Relaxed surfaces of Ac2AsSe (P4/mmm)

Miller indices refer to the conventional cell with roughly a = 4.5 Å, c = 6.4 Å. A slab's termination, or an adsorbate's site, needn't be the most stable one. Unless it was free, the lattice is the bulk crystal's, which may come from another functional.

A (001) slab with AcSe beyond the crystal's formula (Ac5As2Se3), relaxed in r2SCAN:
10
Lattice="4.5109 0 0 0 4.5109 0 0 0 28.538" pbc="T T F"
Se 2.255 2.255 7.793
Ac 0 0 8.103
As 0 0 11.116
Ac 2.255 2.255 11.069
Ac 0 0 14.269
Se 2.255 2.255 14.269
As 0 0 17.422
Ac 2.255 2.255 17.469
Ac 0 0 20.435
Se 2.255 2.255 20.745

A (001) slab with Ac5Se3 beyond the crystal's formula (Ac7AsSe4), relaxed in r2SCAN:
12
Lattice="4.5109 0 0 0 4.5109 0 0 0 34.9071" pbc="T T F"
Se 2.255 2.255 8.051
Ac 0 0 8.628
Ac 2.255 2.255 11.178
Ac 0 0 14.297
Se 2.255 2.255 14.322
As 0 0 17.454
Ac 2.255 2.255 17.454
Ac 0 0 20.61
Se 2.255 2.255 20.585
Ac 2.255 2.255 23.729
Ac 0 0 26.279
Se 2.255 2.255 26.856
